Relaxed structures from a DFT study of Ir on Ru's site at the top of the slip by 1/3[-12-10] on (10-10) in Ru (P63/mmc)

They can include metastable forms and reference structures, such as a clean host or a free molecule. Learned potentials proposed many of the starting structures, and made any amorphous part.

A guest at one site (IrRu143), relaxed in r2SCAN with the slip held:
144
Lattice="5.4086 -8.5252 0 5.4086 8.5252 0 0.2704 0 21.2724" pbc="T T T"
Ru 5.408 -5.329 0.714
Ru 2.704 -1.066 0.715
Ru 5.409 -1.065 0.714
Ru 8.113 -1.066 0.715
Ru 2.704 3.197 0.715
Ru 5.409 3.196 0.714
Ru 8.113 3.197 0.715
Ru 5.408 7.46 0.714
Ru 4.056 -3.197 1.496
Ru 6.761 -3.197 1.496
Ru 1.352 1.066 1.497
Ru 4.057 1.066 1.497
Ru 6.761 1.066 1.494
Ru 9.464 1.066 1.495
Ru 4.056 5.328 1.496
Ru 6.761 5.328 1.496
Ru 4.057 -5.329 3.05
Ru 6.761 -5.328 3.051
Ru 1.352 -1.066 3.051
Ru 4.056 -1.066 3.051
Ru 6.76 -1.065 3.05
Ru 9.465 -1.065 3.05
Ru 4.056 3.197 3.051
Ru 6.76 3.196 3.05
Ru 5.41 -7.46 3.835
Ru 2.704 -3.197 3.832
Ru 5.409 -3.197 3.833
Ru 8.113 -3.197 3.832
Ru 2.704 1.066 3.831
Ru 5.407 1.066 3.836
Ru 8.113 1.066 3.832
Ru 5.409 5.328 3.833
Ru 5.408 -5.328 5.404
Ru 2.704 -1.067 5.401
Ru 5.409 -1.067 5.404
Ru 8.113 -1.065 5.404
Ru 2.704 3.198 5.401
Ru 5.409 3.198 5.404
Ru 8.113 3.196 5.404
Ru 5.408 7.459 5.404
Ru 4.057 -3.197 6.198
Ru 6.76 -3.196 6.199
Ru 1.347 1.066 6.197
Ru 4.061 1.066 6.195
Ru 6.76 1.066 6.2
Ru 9.466 1.066 6.202
Ru 4.057 5.329 6.198
Ru 6.76 5.327 6.199
Ru 4.056 -5.327 7.674
Ru 6.757 -5.318 7.674
Ru 1.349 -1.076 7.674
Ru 4.059 -1.072 7.675
Ru 6.762 -1.066 7.675
Ru 9.465 -1.067 7.674
Ru 4.059 3.204 7.675
Ru 6.762 3.197 7.675
Ru 5.405 -7.46 8.564
Ru 2.707 -3.203 8.566
Ru 5.407 -3.195 8.563
Ru 8.115 -3.191 8.566
Ir 2.701 1.066 8.562
Ru 5.413 1.066 8.565
Ru 8.113 1.066 8.564
Ru 5.407 5.326 8.563
Ru 4.324 -5.327 10.231
Ru 7.031 -5.339 10.231
Ru 1.623 -1.055 10.231
Ru 4.33 -1.075 10.236
Ru 7.03 -1.061 10.232
Ru 9.733 -1.067 10.231
Ru 4.33 3.207 10.236
Ru 7.03 3.192 10.232
Ru 5.673 -7.46 11.125
Ru 2.972 -3.197 11.121
Ru 5.682 -3.2 11.118
Ru 8.381 -3.197 11.121
Ru 2.98 1.066 11.133
Ru 5.678 1.066 11.123
Ru 8.384 1.066 11.121
Ru 5.682 5.331 11.118
Ru 5.679 -5.328 12.596
Ru 2.975 -1.067 12.597
Ru 5.679 -1.067 12.595
Ru 8.383 -1.066 12.595
Ru 2.975 3.198 12.597
Ru 5.679 3.198 12.595
Ru 8.383 3.197 12.595
Ru 5.679 7.459 12.596
Ru 4.327 -3.197 13.39
Ru 7.031 -3.197 13.392
Ru 1.622 1.066 13.391
Ru 4.327 1.066 13.392
Ru 7.031 1.066 13.391
Ru 9.736 1.066 13.392
Ru 4.327 5.328 13.39
Ru 7.031 5.329 13.392
Ru 4.327 -5.328 14.964
Ru 7.031 -5.329 14.964
Ru 1.622 -1.065 14.964
Ru 4.327 -1.065 14.964
Ru 7.031 -1.065 14.964
Ru 9.735 -1.065 14.964
Ru 4.327 3.197 14.964
Ru 7.031 3.197 14.964
Ru 5.678 -7.46 15.747
Ru 2.975 -3.197 15.745
Ru 5.679 -3.197 15.745
Ru 8.383 -3.197 15.745
Ru 2.974 1.066 15.746
Ru 5.68 1.066 15.747
Ru 8.383 1.066 15.746
Ru 5.679 5.328 15.745
Ru 5.679 -5.328 17.3
Ru 2.975 -1.066 17.299
Ru 5.679 -1.066 17.3
Ru 8.383 -1.066 17.3
Ru 2.975 3.197 17.299
Ru 5.679 3.197 17.3
Ru 8.383 3.197 17.3
Ru 5.679 7.459 17.3
Ru 4.327 -3.197 18.081
Ru 7.031 -3.197 18.081
Ru 1.623 1.066 18.081
Ru 4.327 1.066 18.081
Ru 7.031 1.066 18.081
Ru 9.736 1.066 18.081
Ru 4.327 5.328 18.081
Ru 7.031 5.328 18.081
Ru 4.327 -5.328 19.647
Ru 7.031 -5.328 19.647
Ru 1.623 -1.066 19.647
Ru 4.327 -1.066 19.647
Ru 7.031 -1.066 19.647
Ru 9.735 -1.066 19.647
Ru 4.327 3.197 19.647
Ru 7.031 3.197 19.647
Ru 5.679 -7.46 20.421
Ru 2.975 -3.197 20.421
Ru 5.679 -3.197 20.421
Ru 8.383 -3.197 20.421
Ru 2.975 1.066 20.421
Ru 5.679 1.066 20.421
Ru 8.383 1.066 20.423
Ru 5.679 5.328 20.421

A guest at one site (IrRu143), relaxed in r2SCAN with the slip held:
144
Lattice="5.4086 -8.5252 0 5.4086 8.5252 0 0.2704 0 21.2724" pbc="T T T"
Ru 5.408 -5.328 0.714
Ru 2.704 -1.066 0.714
Ru 5.409 -1.066 0.714
Ru 8.113 -1.066 0.714
Ru 2.704 3.197 0.714
Ru 5.41 3.197 0.713
Ru 8.112 3.197 0.713
Ru 5.409 7.459 0.714
Ru 4.056 -3.197 1.496
Ru 6.761 -3.197 1.495
Ru 1.352 1.066 1.495
Ru 4.057 1.066 1.496
Ru 6.761 1.066 1.495
Ru 9.465 1.066 1.496
Ru 4.057 5.328 1.496
Ru 6.761 5.328 1.495
Ru 6.761 -5.328 3.05
Ru 1.352 -1.066 3.049
Ru 4.056 -1.066 3.05
Ru 6.761 -1.066 3.049
Ru 9.465 -1.066 3.05
Ru 6.761 3.197 3.05
Ru 4.058 -5.328 3.052
Ru 4.054 3.197 3.053
Ru 5.408 -7.46 3.831
Ru 2.704 -3.197 3.832
Ru 5.408 -3.196 3.831
Ru 8.113 -3.196 3.831
Ru 2.705 1.065 3.831
Ru 5.408 1.066 3.832
Ru 8.113 1.066 3.832
Ru 5.408 5.328 3.832
Ru 5.405 -5.328 5.399
Ru 2.705 -1.066 5.402
Ru 5.408 -1.066 5.403
Ru 8.113 -1.066 5.402
Ru 2.708 3.197 5.398
Ru 5.409 3.197 5.405
Ru 8.113 3.197 5.405
Ru 5.408 7.459 5.403
Ru 4.055 -3.195 6.198
Ru 6.761 -3.186 6.192
Ru 1.352 1.055 6.192
Ru 4.058 1.064 6.197
Ru 6.761 1.067 6.199
Ru 9.463 1.064 6.198
Ru 4.058 5.33 6.197
Ru 6.761 5.327 6.199
Ru 4.055 -5.328 7.678
Ir 6.762 -5.328 7.686
Ru 1.352 -1.07 7.674
Ru 4.056 -1.065 7.676
Ru 6.761 -1.061 7.674
Ru 9.464 -1.066 7.676
Ru 4.059 3.197 7.677
Ru 6.76 3.197 7.675
Ru 5.405 -7.471 8.567
Ru 2.704 -3.199 8.563
Ru 5.405 -3.186 8.567
Ru 8.116 -3.187 8.569
Ru 2.708 1.056 8.569
Ru 5.409 1.066 8.564
Ru 8.113 1.068 8.563
Ru 5.409 5.328 8.564
Ru 4.325 -5.328 10.237
Ru 1.622 -1.066 10.231
Ru 4.328 -1.068 10.23
Ru 7.031 -1.065 10.231
Ru 9.736 -1.064 10.23
Ru 4.327 3.197 10.235
Ru 7.031 3.197 10.231
Ru 7.032 -5.328 10.254
Ru 5.678 -7.46 11.123
Ru 2.974 -3.196 11.121
Ru 5.678 -3.197 11.123
Ru 8.385 -3.196 11.124
Ru 2.976 1.064 11.124
Ru 5.679 1.065 11.121
Ru 8.383 1.065 11.121
Ru 5.679 5.329 11.121
Ru 5.678 -5.328 12.596
Ru 2.975 -1.066 12.595
Ru 5.679 -1.066 12.596
Ru 8.383 -1.065 12.595
Ru 2.976 3.197 12.594
Ru 5.679 3.197 12.595
Ru 8.383 3.197 12.596
Ru 5.679 7.46 12.596
Ru 4.327 -3.197 13.392
Ru 7.031 -3.196 13.392
Ru 1.623 1.065 13.392
Ru 4.327 1.066 13.392
Ru 7.031 1.066 13.391
Ru 9.735 1.066 13.392
Ru 4.327 5.328 13.392
Ru 7.031 5.328 13.391
Ru 4.326 -5.328 14.965
Ru 7.031 -5.328 14.964
Ru 1.623 -1.066 14.964
Ru 4.327 -1.066 14.964
Ru 7.031 -1.066 14.964
Ru 9.735 -1.066 14.964
Ru 4.328 3.197 14.966
Ru 7.031 3.197 14.964
Ru 5.679 -7.459 15.746
Ru 2.974 -3.197 15.746
Ru 5.679 -3.197 15.746
Ru 8.383 -3.197 15.746
Ru 2.975 1.066 15.746
Ru 5.679 1.065 15.746
Ru 8.383 1.065 15.746
Ru 5.679 5.329 15.746
Ru 5.679 -5.328 17.3
Ru 2.975 -1.066 17.299
Ru 5.679 -1.066 17.299
Ru 8.383 -1.066 17.299
Ru 2.975 3.197 17.3
Ru 5.679 3.197 17.299
Ru 8.383 3.197 17.299
Ru 5.679 7.46 17.299
Ru 4.327 -3.197 18.081
Ru 7.031 -3.197 18.081
Ru 1.623 1.066 18.081
Ru 4.327 1.066 18.081
Ru 7.031 1.066 18.081
Ru 9.735 1.066 18.081
Ru 4.327 5.328 18.081
Ru 7.031 5.328 18.081
Ru 4.327 -5.328 19.647
Ru 7.031 -5.328 19.647
Ru 1.623 -1.065 19.647
Ru 4.327 -1.066 19.647
Ru 7.031 -1.066 19.647
Ru 9.735 -1.066 19.647
Ru 4.327 3.197 19.647
Ru 7.031 3.197 19.648
Ru 5.679 -7.46 20.421
Ru 2.975 -3.197 20.421
Ru 5.679 -3.197 20.421
Ru 8.383 -3.197 20.421
Ru 2.975 1.066 20.421
Ru 5.679 1.065 20.421
Ru 8.383 1.065 20.421
Ru 5.679 5.329 20.421

A guest at one site (IrRu143), relaxed in r2SCAN with the slip held:
144
Lattice="5.4086 -8.5252 0 5.4086 8.5252 0 0.2704 0 21.2724" pbc="T T T"
Ru 5.409 -5.328 0.714
Ru 2.704 -1.066 0.714
Ru 5.409 -1.065 0.714
Ru 8.113 -1.065 0.714
Ru 2.704 3.197 0.714
Ru 5.409 3.197 0.714
Ru 8.113 3.196 0.714
Ru 5.409 7.459 0.714
Ru 4.056 -3.197 1.496
Ru 6.761 -3.196 1.495
Ru 1.352 1.066 1.495
Ru 4.056 1.066 1.498
Ru 6.761 1.066 1.496
Ru 9.466 1.066 1.498
Ru 4.056 5.328 1.496
Ru 6.761 5.328 1.495
Ru 4.056 -5.327 3.05
Ru 6.761 -5.326 3.047
Ru 1.352 -1.068 3.047
Ru 4.057 -1.066 3.049
Ru 6.761 -1.065 3.049
Ru 9.465 -1.066 3.05
Ru 4.057 3.197 3.049
Ru 6.761 3.197 3.049
Ru 5.405 -7.46 3.828
Ru 2.706 -3.198 3.832
Ru 5.407 -3.196 3.832
Ru 8.114 -3.196 3.832
Ru 2.707 1.066 3.828
Ru 5.409 1.066 3.833
Ru 8.113 1.066 3.833
Ru 5.407 5.327 3.832
Ru 5.404 -5.319 5.403
Ru 2.709 -1.075 5.403
Ru 5.409 -1.065 5.406
Ru 8.113 -1.065 5.406
Ru 2.709 3.206 5.403
Ru 5.409 3.196 5.406
Ru 8.113 3.196 5.406
Ru 5.404 7.45 5.403
Ru 4.057 -3.197 6.199
Ru 6.761 -3.192 6.2
Ir 1.352 1.066 6.194
Ru 4.06 1.066 6.201
Ru 6.761 1.066 6.201
Ru 9.461 1.066 6.201
Ru 4.057 5.328 6.199
Ru 6.761 5.323 6.2
Ru 4.054 -5.326 7.677
Ru 6.761 -5.315 7.682
Ru 1.353 -1.079 7.682
Ru 4.058 -1.068 7.678
Ru 6.761 -1.065 7.676
Ru 9.463 -1.068 7.677
Ru 4.058 3.199 7.678
Ru 6.761 3.196 7.676
Ru 5.41 -7.46 8.569
Ru 2.703 -3.197 8.566
Ru 5.409 -3.197 8.566
Ru 8.111 -3.197 8.566
Ru 2.704 1.066 8.569
Ru 5.409 1.066 8.565
Ru 8.113 1.066 8.565
Ru 5.409 5.329 8.566
Ru 4.327 -5.328 10.233
Ru 7.031 -5.327 10.234
Ru 1.622 -1.067 10.234
Ru 4.327 -1.066 10.233
Ru 7.031 -1.066 10.232
Ru 9.736 -1.065 10.233
Ru 4.327 3.197 10.233
Ru 7.031 3.198 10.232
Ru 5.678 -7.46 11.121
Ru 2.975 -3.197 11.122
Ru 5.679 -3.197 11.122
Ru 8.384 -3.196 11.122
Ru 2.975 1.066 11.12
Ru 5.679 1.066 11.121
Ru 8.382 1.066 11.121
Ru 5.679 5.328 11.122
Ru 5.679 -5.329 12.596
Ru 2.975 -1.065 12.595
Ru 5.679 -1.065 12.595
Ru 8.383 -1.065 12.595
Ru 2.975 3.196 12.595
Ru 5.679 3.197 12.595
Ru 8.383 3.197 12.595
Ru 5.679 7.46 12.596
Ru 4.327 -3.197 13.391
Ru 7.031 -3.197 13.391
Ru 1.622 1.066 13.391
Ru 4.327 1.066 13.391
Ru 7.031 1.066 13.391
Ru 9.735 1.066 13.391
Ru 4.327 5.328 13.391
Ru 7.031 5.328 13.391
Ru 4.327 -5.328 14.964
Ru 7.031 -5.328 14.963
Ru 1.623 -1.066 14.963
Ru 4.327 -1.066 14.964
Ru 7.031 -1.066 14.964
Ru 9.735 -1.066 14.964
Ru 4.327 3.197 14.964
Ru 7.031 3.197 14.964
Ru 5.679 -7.46 15.745
Ru 2.975 -3.197 15.746
Ru 5.679 -3.197 15.746
Ru 8.383 -3.197 15.746
Ru 2.975 1.066 15.746
Ru 5.679 1.066 15.745
Ru 8.383 1.066 15.745
Ru 5.679 5.328 15.746
Ru 5.679 -5.328 17.299
Ru 2.975 -1.066 17.299
Ru 5.679 -1.066 17.299
Ru 8.383 -1.066 17.299
Ru 2.975 3.197 17.299
Ru 5.679 3.197 17.299
Ru 8.383 3.197 17.299
Ru 5.679 7.46 17.299
Ru 4.327 -3.197 18.08
Ru 7.031 -3.197 18.081
Ru 1.623 1.066 18.081
Ru 4.327 1.066 18.08
Ru 7.031 1.066 18.081
Ru 9.736 1.066 18.08
Ru 4.327 5.328 18.08
Ru 7.031 5.328 18.081
Ru 4.327 -5.328 19.646
Ru 7.031 -5.328 19.647
Ru 1.623 -1.066 19.647
Ru 4.327 -1.065 19.646
Ru 7.031 -1.066 19.647
Ru 9.735 -1.065 19.646
Ru 4.327 3.197 19.646
Ru 7.031 3.197 19.647
Ru 5.679 -7.46 20.421
Ru 2.975 -3.197 20.421
Ru 5.679 -3.197 20.421
Ru 8.383 -3.197 20.421
Ru 2.975 1.066 20.421
Ru 5.68 1.066 20.42
Ru 8.382 1.066 20.42
Ru 5.679 5.328 20.421

A guest at one site (IrRu143), relaxed in r2SCAN with the slip held:
144
Lattice="5.4086 -8.5252 0 5.4086 8.5252 0 0.2704 0 21.2724" pbc="T T T"
Ru 5.404 -5.328 0.716
Ru 2.704 -1.071 0.716
Ru 5.409 -1.066 0.717
Ru 8.113 -1.061 0.716
Ir 2.704 3.197 0.714
Ru 5.413 3.197 0.716
Ru 8.113 3.197 0.716
Ru 5.409 7.459 0.717
Ru 4.056 -3.197 1.496
Ru 6.757 -3.188 1.499
Ru 1.348 1.056 1.499
Ru 4.06 1.056 1.499
Ru 6.761 1.066 1.496
Ru 9.464 1.066 1.496
Ru 4.06 5.338 1.499
Ru 6.761 5.328 1.496
Ru 4.056 -5.328 3.051
Ru 6.757 -5.328 3.056
Ru 1.351 -1.067 3.052
Ru 4.057 -1.067 3.052
Ru 6.76 -1.064 3.052
Ru 9.466 -1.064 3.052
Ru 4.06 3.197 3.056
Ru 6.761 3.197 3.051
Ru 5.408 -7.46 3.834
Ru 2.704 -3.197 3.834
Ru 5.408 -3.196 3.834
Ru 8.113 -3.194 3.836
Ru 2.704 1.063 3.836
Ru 5.409 1.065 3.834
Ru 8.113 1.066 3.834
Ru 5.409 5.329 3.834
Ru 5.41 -5.328 5.405
Ru 2.704 -1.066 5.407
Ru 5.409 -1.066 5.407
Ru 8.113 -1.065 5.407
Ru 2.704 3.197 5.408
Ru 5.408 3.197 5.405
Ru 8.113 3.197 5.407
Ru 5.409 7.46 5.407
Ru 4.057 -3.197 6.202
Ru 6.761 -3.197 6.202
Ru 1.352 1.065 6.202
Ru 4.056 1.065 6.202
Ru 6.761 1.066 6.202
Ru 9.465 1.066 6.202
Ru 4.056 5.329 6.202
Ru 6.761 5.328 6.202
Ru 4.056 -5.328 7.677
Ru 6.76 -5.328 7.675
Ru 1.352 -1.066 7.676
Ru 4.057 -1.066 7.676
Ru 6.761 -1.066 7.676
Ru 9.465 -1.066 7.676
Ru 4.057 3.197 7.675
Ru 6.761 3.197 7.676
Ru 5.408 -7.459 8.565
Ru 2.704 -3.197 8.565
Ru 5.408 -3.197 8.565
Ru 8.113 -3.197 8.565
Ru 2.704 1.066 8.565
Ru 5.409 1.066 8.565
Ru 8.113 1.065 8.565
Ru 5.409 5.328 8.565
Ru 4.327 -5.328 10.232
Ru 7.031 -5.328 10.231
Ru 1.623 -1.066 10.232
Ru 4.327 -1.066 10.232
Ru 7.031 -1.066 10.232
Ru 9.735 -1.066 10.232
Ru 4.327 3.197 10.232
Ru 7.031 3.197 10.232
Ru 5.679 -7.46 11.121
Ru 2.975 -3.197 11.121
Ru 5.679 -3.197 11.121
Ru 8.383 -3.197 11.121
Ru 2.975 1.066 11.121
Ru 5.679 1.066 11.121
Ru 8.383 1.066 11.121
Ru 5.679 5.328 11.121
Ru 5.679 -5.328 12.594
Ru 2.975 -1.066 12.595
Ru 5.679 -1.066 12.594
Ru 8.383 -1.066 12.595
Ru 2.975 3.197 12.595
Ru 5.679 3.197 12.594
Ru 8.383 3.197 12.595
Ru 5.679 7.459 12.594
Ru 4.327 -3.197 13.389
Ru 7.031 -3.197 13.39
Ru 1.623 1.066 13.39
Ru 4.327 1.066 13.39
Ru 7.031 1.066 13.389
Ru 9.735 1.066 13.389
Ru 4.327 5.328 13.39
Ru 7.031 5.328 13.389
Ru 4.326 -5.328 14.962
Ru 7.031 -5.328 14.963
Ru 1.622 -1.066 14.962
Ru 4.327 -1.066 14.962
Ru 7.031 -1.066 14.962
Ru 9.735 -1.066 14.962
Ru 4.327 3.197 14.963
Ru 7.032 3.197 14.962
Ru 5.679 -7.459 15.745
Ru 2.975 -3.197 15.745
Ru 5.679 -3.197 15.745
Ru 8.383 -3.197 15.744
Ru 2.975 1.066 15.744
Ru 5.679 1.066 15.745
Ru 8.383 1.066 15.745
Ru 5.679 5.328 15.745
Ru 5.68 -5.328 17.3
Ru 2.975 -1.066 17.298
Ru 5.679 -1.066 17.298
Ru 8.383 -1.065 17.298
Ru 2.975 3.197 17.298
Ru 5.678 3.197 17.3
Ru 8.383 3.197 17.299
Ru 5.679 7.46 17.298
Ru 4.327 -3.197 18.08
Ru 7.031 -3.196 18.079
Ru 1.622 1.065 18.079
Ru 4.327 1.065 18.079
Ru 7.031 1.066 18.08
Ru 9.735 1.066 18.08
Ru 4.327 5.329 18.079
Ru 7.031 5.328 18.08
Ru 4.326 -5.328 19.646
Ru 7.029 -5.328 19.642
Ru 1.623 -1.066 19.645
Ru 4.327 -1.066 19.645
Ru 7.031 -1.065 19.645
Ru 9.735 -1.065 19.645
Ru 4.329 3.197 19.642
Ru 7.032 3.197 19.646
Ru 5.677 -7.462 20.42
Ru 2.975 -3.197 20.42
Ru 5.677 -3.195 20.42
Ru 8.383 -3.187 20.416
Ru 2.975 1.056 20.416
Ru 5.681 1.063 20.42
Ru 8.383 1.066 20.42
Ru 5.681 5.331 20.42

A guest at one site (IrRu143), relaxed in r2SCAN with the slip held:
144
Lattice="5.4086 -8.5252 0 5.4086 8.5252 0 0.2704 0 21.2724" pbc="T T T"
Ru 5.406 -5.328 0.721
Ru 2.705 -1.067 0.717
Ru 5.408 -1.065 0.717
Ru 8.114 -1.065 0.717
Ru 2.707 3.197 0.721
Ru 5.409 3.197 0.715
Ru 8.113 3.197 0.716
Ru 5.408 7.458 0.717
Ru 4.056 -3.196 1.498
Ru 6.761 -3.194 1.5
Ru 1.352 1.063 1.5
Ru 4.057 1.065 1.498
Ru 6.761 1.066 1.498
Ru 9.465 1.065 1.498
Ru 4.057 5.329 1.498
Ru 6.761 5.328 1.498
Ru 4.057 -5.328 3.049
Ru 4.056 3.197 3.049
Ru 6.761 -5.328 3.052
Ru 1.352 -1.066 3.052
Ru 4.056 -1.066 3.051
Ru 6.761 -1.065 3.052
Ru 9.465 -1.066 3.051
Ru 6.761 3.197 3.051
Ru 5.409 -7.46 3.834
Ru 2.705 -3.197 3.834
Ru 5.409 -3.197 3.834
Ru 8.113 -3.197 3.834
Ru 2.704 1.065 3.834
Ru 5.408 1.066 3.833
Ru 8.113 1.066 3.834
Ru 5.408 5.328 3.833
Ru 5.408 -5.328 5.406
Ru 2.704 -1.066 5.407
Ru 5.409 -1.066 5.407
Ru 8.113 -1.066 5.407
Ru 2.704 3.197 5.406
Ru 5.409 3.197 5.407
Ru 8.112 3.197 5.407
Ru 5.409 7.459 5.407
Ru 4.056 -3.197 6.202
Ru 6.761 -3.197 6.202
Ru 1.352 1.066 6.202
Ru 4.057 1.066 6.202
Ru 6.761 1.065 6.202
Ru 9.465 1.066 6.202
Ru 4.057 5.328 6.202
Ru 6.761 5.328 6.202
Ru 4.056 -5.328 7.676
Ru 6.761 -5.328 7.675
Ru 1.352 -1.066 7.675
Ru 4.056 -1.066 7.675
Ru 6.761 -1.066 7.675
Ru 9.465 -1.066 7.675
Ru 4.056 3.197 7.675
Ru 6.761 3.197 7.675
Ru 5.409 -7.459 8.564
Ru 2.704 -3.197 8.564
Ru 5.409 -3.197 8.564
Ru 8.113 -3.197 8.564
Ru 2.704 1.066 8.564
Ru 5.409 1.065 8.564
Ru 8.113 1.065 8.564
Ru 5.409 5.328 8.564
Ru 4.327 -5.328 10.231
Ru 7.031 -5.328 10.232
Ru 1.623 -1.065 10.232
Ru 4.327 -1.066 10.231
Ru 7.031 -1.066 10.232
Ru 9.735 -1.066 10.231
Ru 4.327 3.197 10.231
Ru 7.031 3.197 10.232
Ru 5.679 -7.459 11.12
Ru 2.975 -3.197 11.12
Ru 5.679 -3.197 11.12
Ru 8.383 -3.197 11.12
Ru 2.975 1.066 11.12
Ru 5.679 1.065 11.12
Ru 8.383 1.065 11.12
Ru 5.679 5.329 11.12
Ru 5.679 -5.328 12.594
Ru 2.975 -1.066 12.594
Ru 5.679 -1.066 12.594
Ru 8.383 -1.066 12.594
Ru 2.975 3.197 12.594
Ru 5.68 3.197 12.593
Ru 8.382 3.197 12.593
Ru 5.679 7.46 12.594
Ru 4.327 -3.197 13.39
Ru 7.031 -3.197 13.389
Ru 1.623 1.066 13.389
Ru 4.327 1.066 13.39
Ru 7.031 1.066 13.389
Ru 9.735 1.066 13.39
Ru 4.327 5.328 13.39
Ru 7.031 5.328 13.389
Ru 4.328 -5.328 14.965
Ru 7.031 -5.328 14.962
Ru 1.623 -1.066 14.962
Ru 4.327 -1.066 14.962
Ru 7.031 -1.065 14.962
Ru 9.735 -1.066 14.962
Ru 4.325 3.197 14.965
Ru 7.031 3.197 14.962
Ru 5.679 -7.46 15.744
Ru 2.975 -3.197 15.745
Ru 5.679 -3.196 15.744
Ru 8.384 -3.196 15.744
Ru 2.975 1.065 15.744
Ru 5.679 1.066 15.745
Ru 8.383 1.066 15.745
Ru 5.679 5.328 15.745
Ru 5.677 -5.328 17.293
Ru 2.975 -1.066 17.297
Ru 5.679 -1.065 17.297
Ru 8.383 -1.065 17.297
Ru 2.977 3.197 17.293
Ru 5.68 3.197 17.299
Ru 8.382 3.197 17.299
Ru 5.679 7.459 17.297
Ru 4.325 -3.195 18.079
Ru 7.031 -3.187 18.075
Ru 1.623 1.056 18.075
Ru 4.329 1.063 18.079
Ru 7.031 1.066 18.08
Ru 9.734 1.063 18.079
Ru 4.329 5.331 18.079
Ru 7.031 5.328 18.08
Ru 4.323 -5.328 19.648
Ir 7.031 -5.328 19.647
Ru 1.623 -1.07 19.647
Ru 4.327 -1.066 19.649
Ru 7.031 -1.061 19.647
Ru 9.735 -1.066 19.649
Ru 4.331 3.197 19.648
Ru 7.031 3.197 19.647
Ru 5.675 -7.469 20.424
Ru 2.974 -3.197 20.421
Ru 5.675 -3.187 20.424
Ru 8.387 -3.187 20.424
Ru 2.979 1.056 20.424
Ru 5.679 1.066 20.421
Ru 8.383 1.066 20.421
Ru 5.679 5.328 20.421
